Relaxed structures: Ra2Be4AsP3

In Ra2Be4AsP3, every Be atom was replaced by Fe, Cu or Zn. Each began in the structure of Ra2Be4AsP3, and the atoms and the lattice relaxed within its symmetry.

Ra2Be4AsP3 (Amm2), relaxed in r2SCAN (our DFT code):
{"group": "Amm2", "cell": {"a": 5.412, "b": 5.41, "c": 13.222}, "sites": [["As", "2b", 0.5, 0, 0.1537], ["Be", "8f", 0.2448, 0.244, 0.7514], ["P", "2a", 0, 0, 0.3437], ["P", "2a", 0, 0, 0.658], ["P", "2b", 0.5, 0, 0.8432], ["Ra", "2a", 0, 0, 0.9991], ["Ra", "2b", 0.5, 0, 0.4968]]}

Ra2Be4AsP3 (Amm2), relaxed in LDA (our DFT code):
{"group": "Amm2", "cell": {"a": 5.306, "b": 5.306, "c": 12.889}, "sites": [["As", "2b", 0.5, 0, 0.1522], ["Be", "8f", 0.2446, 0.2441, 0.7515], ["P", "2a", 0, 0, 0.3456], ["P", "2a", 0, 0, 0.6556], ["P", "2b", 0.5, 0, 0.8451], ["Ra", "2a", 0, 0, 0.9983], ["Ra", "2b", 0.5, 0, 0.4973]]}

Ra2Be4AsP3 (Amm2), relaxed in r2SCAN+rVV10 (our DFT code):
{"group": "Amm2", "cell": {"a": 5.393, "b": 5.392, "c": 13.159}, "sites": [["As", "2b", 0.5, 0, 0.1532], ["Be", "8f", 0.2448, 0.2441, 0.7514], ["P", "2a", 0, 0, 0.3442], ["P", "2a", 0, 0, 0.6572], ["P", "2b", 0.5, 0, 0.8437], ["Ra", "2a", 0, 0, 0.999], ["Ra", "2b", 0.5, 0, 0.497]]}

Ra2Fe4AsP3 (Amm2), relaxed in PBEsol (VASP):
{"group": "Amm2", "cell": {"a": 5.408, "b": 5.405, "c": 12.561}, "sites": [["As", "2b", 0.5, 0, 0.1552], ["Fe", "8f", 0.2461, 0.2463, 0.7528], ["P", "2a", 0, 0, 0.3371], ["P", "2a", 0, 0, 0.6647], ["P", "2b", 0.5, 0, 0.8366], ["Ra", "2a", 0, 0, 0.9983], ["Ra", "2b", 0.5, 0, 0.497]]}

Ra2Fe4AsP3 (Amm2), relaxed in LDA (our DFT code):
{"group": "Amm2", "cell": {"a": 5.352, "b": 5.352, "c": 12.48}, "sites": [["As", "2b", 0.5, 0, 0.8446], ["Fe", "8f", 0.2463, 0.2467, 0.2473], ["P", "2a", 0, 0, 0.3347], ["P", "2a", 0, 0, 0.6633], ["P", "2b", 0.5, 0, 0.1639], ["Ra", "2a", 0, 0, 0.0017], ["Ra", "2b", 0.5, 0, 0.5028]]}

Ra2Fe4AsP3 (Amm2), relaxed in r2SCAN+rVV10 (our DFT code):
{"group": "Amm2", "cell": {"a": 5.414, "b": 5.411, "c": 12.755}, "sites": [["As", "2b", 0.5, 0, 0.1567], ["Fe", "8f", 0.2458, 0.246, 0.7527], ["P", "2a", 0, 0, 0.3355], ["P", "2a", 0, 0, 0.6658], ["P", "2b", 0.5, 0, 0.835], ["Ra", "2a", 0, 0, 0.9988], ["Ra", "2b", 0.5, 0, 0.4973]]}

Ra2Cu4AsP3 (Amm2), relaxed in PBEsol (VASP):
{"group": "Amm2", "cell": {"a": 5.706, "b": 5.718, "c": 12.158}, "sites": [["As", "2b", 0.5, 0, 0.849], ["Cu", "8f", 0.238, 0.2372, 0.2474], ["P", "2a", 0, 0, 0.3545], ["P", "2a", 0, 0, 0.6528], ["P", "2b", 0.5, 0, 0.151], ["Ra", "2a", 0, 0, 0.9995], ["Ra", "2b", 0.5, 0, 0.5037]]}

Ra2Cu4AsP3 (Amm2), relaxed in LDA (our DFT code):
{"group": "Amm2", "cell": {"a": 5.623, "b": 5.638, "c": 12.144}, "sites": [["As", "2b", 0.5, 0, 0.8481], ["Cu", "8f", 0.2379, 0.2369, 0.2474], ["P", "2a", 0, 0, 0.3542], ["P", "2a", 0, 0, 0.6533], ["P", "2b", 0.5, 0, 0.1513], ["Ra", "2a", 0, 0, 0.9998], ["Ra", "2b", 0.5, 0, 0.5035]]}

Ra2Cu4AsP3 (Amm2), relaxed in r2SCAN+rVV10 (our DFT code):
{"group": "Amm2", "cell": {"a": 5.723, "b": 5.732, "c": 12.396}, "sites": [["As", "2b", 0.5, 0, 0.8478], ["Cu", "8f", 0.2387, 0.2379, 0.2475], ["P", "2a", 0, 0, 0.3517], ["P", "2a", 0, 0, 0.6544], ["P", "2b", 0.5, 0, 0.1529], ["Ra", "2a", 0, 0, 0.9997], ["Ra", "2b", 0.5, 0, 0.5036]]}

Ra2Zn4AsP3 (Amm2), relaxed in PBEsol (VASP):
{"group": "Amm2", "cell": {"a": 5.709, "b": 5.706, "c": 13.323}, "sites": [["As", "2b", 0.5, 0, 0.1382], ["P", "2a", 0, 0, 0.3587], ["P", "2a", 0, 0, 0.643], ["P", "2b", 0.5, 0, 0.8582], ["Ra", "2a", 0, 0, 0.9988], ["Ra", "2b", 0.5, 0, 0.4969], ["Zn", "8f", 0.2465, 0.2464, 0.7516]]}

Ra2Zn4AsP3 (Amm2), relaxed in LDA (our DFT code):
{"group": "Amm2", "cell": {"a": 5.642, "b": 5.639, "c": 13.195}, "sites": [["As", "2b", 0.5, 0, 0.1386], ["P", "2a", 0, 0, 0.3584], ["P", "2a", 0, 0, 0.643], ["P", "2b", 0.5, 0, 0.8579], ["Ra", "2a", 0, 0, 0.999], ["Ra", "2b", 0.5, 0, 0.497], ["Zn", "8f", 0.2466, 0.2465, 0.7515]]}

Ra2Zn4AsP3 (Amm2), relaxed in r2SCAN+rVV10 (our DFT code):
{"group": "Amm2", "cell": {"a": 5.735, "b": 5.733, "c": 13.511}, "sites": [["As", "2b", 0.5, 0, 0.1403], ["P", "2a", 0, 0, 0.3565], ["P", "2a", 0, 0, 0.645], ["P", "2b", 0.5, 0, 0.856], ["Ra", "2a", 0, 0, 0.9992], ["Ra", "2b", 0.5, 0, 0.4973], ["Zn", "8f", 0.2467, 0.2465, 0.7514]]}
